Relaxed structures: R-3c PrAlO3(01-12) on Pnma Sr2Sn(100)

2 cells of PrAlO3(01-12) on 1 of Sr2Sn(100), with [2-1-10] along [010]; the film is strained by +0.3% and −5.0% in the plane and +1.9% along its normal. The learned potential PET-MAD placed the film on the substrate, for up to three pairs of terminations. DFT then relaxed up to 6 Å on each side of the interface, with the rest of the substrate held and the rest of the film rigid, and the same atoms of each slab alone.

The interface (20 Al, 60 O, 20 Pr, 12 Sn and 24 Sr atoms), relaxed in r2SCAN+rVV10:
136
Lattice="5.3505 0 0 0 10.0776 0 0 0 57.6" pbc="T T F"
Sr 1.34 8.2 6.695
Sr 1.336 4.123 7.177
Sn 4.017 6.237 7.963
Sn 1.341 1.127 8.413
Sr 4.016 9.497 9.131
Sr 4.018 3.242 10.104
Sr 1.345 6.861 10.558
Sr 1.338 0.743 11.722
Sn 1.338 3.962 12.52
Sn 4.013 9 12.5
Sr 4.013 5.782 13.298
Sr 4.013 1.824 14.428
Sr 1.338 8.253 14.786
Sr 1.338 4.296 15.916
Sn 1.338 1.077 16.714
Sn 4.013 6.116 16.694
Sr 4.013 9.335 17.492
Sr 4.013 3.214 18.622
Sr 1.338 6.863 18.98
Sr 1.338 0.743 20.11
Sn 1.338 3.962 20.908
Sn 4.013 9 20.888
Sr 4.013 5.782 21.686
Sr 4.013 1.824 22.816
Sr 1.338 8.253 23.174
Sr 1.338 4.296 24.304
Sn 1.338 1.077 25.102
Sn 4.013 6.116 25.082
Sr 4.016 9.142 26.197
Sr 4.015 3.048 26.566
Sr 1.334 6.25 28.562
Sr 1.338 1.109 28.881
Sn 4.007 8.773 29.523
Sn 4.011 3.737 29.647
O 1.217 1.204 31.458
O 1.197 6.257 31.471
Pr 4.078 1.191 31.63
Sr 1.369 3.738 31.585
Pr 4.089 6.252 31.606
Sr 1.372 8.737 31.588
O 2.712 4.961 33.339
O 2.709 9.994 33.338
Al 1.375 1.202 33.383
O 2.768 2.436 33.372
Al 1.377 6.242 33.384
O 2.774 7.477 33.368
O 5.32 10.046 33.55
O 0.027 2.498 33.577
Al 4.015 3.732 33.596
O 5.324 5.007 33.559
O 0.029 7.543 33.589
Al 4.014 8.77 33.617
O 1.537 1.188 35.366
Pr 4.021 1.214 35.395
Pr 1.343 3.721 35.377
O 3.847 3.761 35.423
O 1.543 6.23 35.367
Pr 4.023 6.245 35.39
Pr 1.343 8.759 35.388
O 3.846 8.804 35.43
O 5.281 2.393 37.133
O 5.282 7.432 37.133
O 0.113 4.91 37.196
O 0.113 9.95 37.199
Al 1.357 1.226 37.309
Al 4.034 3.738 37.33
Al 1.357 6.264 37.308
Al 4.034 8.775 37.332
O 2.61 2.567 37.406
O 2.61 7.606 37.406
O 2.769 0.034 37.479
O 2.769 5.073 37.479
Pr 4.029 1.231 39.23
O 1.185 1.297 39.225
O 4.211 3.698 39.223
Pr 1.367 3.763 39.22
O 1.185 6.336 39.225
Pr 4.029 6.27 39.23
O 4.211 8.737 39.223
Pr 1.367 8.802 39.22
O 2.785 2.427 41.042
O 2.627 4.96 40.968
O 2.785 7.466 41.042
O 2.627 9.999 40.968
Al 1.36 1.253 41.14
Al 4.035 3.772 41.14
Al 1.36 6.292 41.14
Al 4.035 8.811 41.14
O 5.285 0.078 41.237
O 5.285 5.117 41.237
O 0.094 2.584 41.31
O 0.094 7.623 41.31
O 1.536 1.21 43.054
Pr 4.042 1.274 43.051
Pr 1.354 3.781 43.061
O 3.86 3.847 43.056
O 1.536 6.248 43.054
Pr 4.042 6.313 43.051
Pr 1.354 8.82 43.061
O 3.86 8.886 43.056
O 5.302 2.472 44.799
O 5.302 7.51 44.799
O 0.11 4.977 44.873
O 0.11 10.016 44.873
Al 1.36 1.284 44.971
Al 4.035 3.803 44.971
Al 1.36 6.322 44.971
Al 4.035 8.842 44.971
O 2.774 0.096 45.125
O 2.618 2.618 45.071
O 2.774 5.135 45.125
O 2.618 7.657 45.071
O 4.22 3.774 46.844
O 4.22 8.813 46.844
O 1.193 1.316 46.942
Pr 4.044 1.282 46.874
Pr 4.044 6.321 46.874
O 1.193 6.355 46.942
Pr 1.399 3.818 46.986
Pr 1.399 8.857 46.986
Al 4.076 3.802 48.632
Al 4.076 8.841 48.632
O 2.742 0.012 48.727
O 2.742 5.051 48.727
O 2.783 2.522 48.752
O 2.783 7.561 48.752
O 5.261 0.071 48.965
Al 1.311 1.295 49.04
O 5.308 2.566 49.032
O 5.261 5.11 48.965
Al 1.311 6.334 49.04
O 5.308 7.605 49.032
Pr 3.823 1.281 50.547
Pr 3.823 6.319 50.547
O 1.712 1.261 50.836
O 1.712 6.3 50.836

The strained slab of R-3c PrAlO3(01-12) alone (20 Al, 60 O and 20 Pr atoms), relaxed in r2SCAN+rVV10:
100
Lattice="5.3505 0 0 0 10.0776 0 0 0 33.6" pbc="T T F"
O 1.032 1.227 7.133
O 1.032 6.266 7.133
Pr 4.184 1.206 7.484
Pr 4.184 6.245 7.484
Al 1.401 1.191 8.91
O 2.768 4.953 8.925
Al 1.401 6.23 8.91
O 2.769 9.992 8.925
O 2.811 2.421 9.011
O 2.812 7.459 9.011
O 5.292 4.998 9.234
O 5.293 10.037 9.234
O 5.324 2.471 9.261
Al 3.999 3.724 9.338
O 5.324 7.51 9.261
Al 3.999 8.762 9.338
O 1.553 1.173 10.997
Pr 1.325 3.708 10.963
O 1.553 6.212 10.997
Pr 1.325 8.747 10.964
Pr 4.018 1.202 11.081
O 3.822 3.758 11.11
Pr 4.019 6.24 11.081
O 3.822 8.797 11.11
O 5.287 2.388 12.792
O 0.114 4.901 12.849
O 5.287 7.427 12.792
O 0.114 9.94 12.849
Al 1.361 1.216 12.946
Al 1.361 6.254 12.946
Al 4.032 3.729 12.99
Al 4.032 8.768 12.99
O 2.77 0.025 13.138
O 2.611 2.558 13.065
O 2.77 5.064 13.138
O 2.611 7.596 13.065
Pr 4.03 1.222 14.889
O 1.186 1.287 14.884
O 4.212 3.689 14.882
Pr 1.367 3.754 14.879
O 1.186 6.326 14.884
Pr 4.03 6.261 14.889
O 4.212 8.728 14.882
Pr 1.367 8.793 14.879
O 2.628 4.951 16.627
O 2.628 9.99 16.627
O 2.786 2.418 16.701
O 2.786 7.457 16.701
Al 1.361 1.243 16.799
Al 4.037 3.763 16.799
Al 1.361 6.282 16.799
Al 4.037 8.802 16.799
O 5.286 0.069 16.896
O 5.286 5.108 16.896
O 0.095 2.575 16.969
O 0.095 7.614 16.969
O 1.537 1.2 18.713
Pr 4.043 1.265 18.71
Pr 1.355 3.772 18.72
O 3.861 3.837 18.715
O 1.537 6.239 18.713
Pr 4.043 6.304 18.71
Pr 1.355 8.811 18.72
O 3.861 8.876 18.715
O 5.303 2.462 20.458
O 0.111 4.968 20.532
O 5.303 7.501 20.458
O 0.111 10.007 20.532
Al 1.361 1.274 20.63
Al 4.036 3.793 20.63
Al 1.361 6.313 20.63
Al 4.036 8.832 20.63
O 2.619 2.609 20.73
O 2.619 7.648 20.73
O 2.775 0.087 20.784
O 2.775 5.126 20.784
Pr 4.045 1.273 22.533
O 4.221 3.765 22.503
Pr 4.045 6.311 22.533
O 4.221 8.804 22.503
O 1.194 1.307 22.601
Pr 1.4 3.808 22.645
O 1.194 6.346 22.601
Pr 1.4 8.847 22.645
Al 4.077 3.792 24.291
Al 4.077 8.831 24.291
O 2.743 0.003 24.386
O 2.784 2.512 24.411
O 2.743 5.041 24.386
O 2.784 7.551 24.411
O 5.262 0.061 24.624
O 5.262 5.1 24.624
Al 1.312 1.286 24.699
O 5.309 2.557 24.69
Al 1.312 6.325 24.699
O 5.309 7.596 24.69
Pr 3.824 1.271 26.206
Pr 3.824 6.31 26.206
O 1.712 1.252 26.495
O 1.712 6.291 26.495
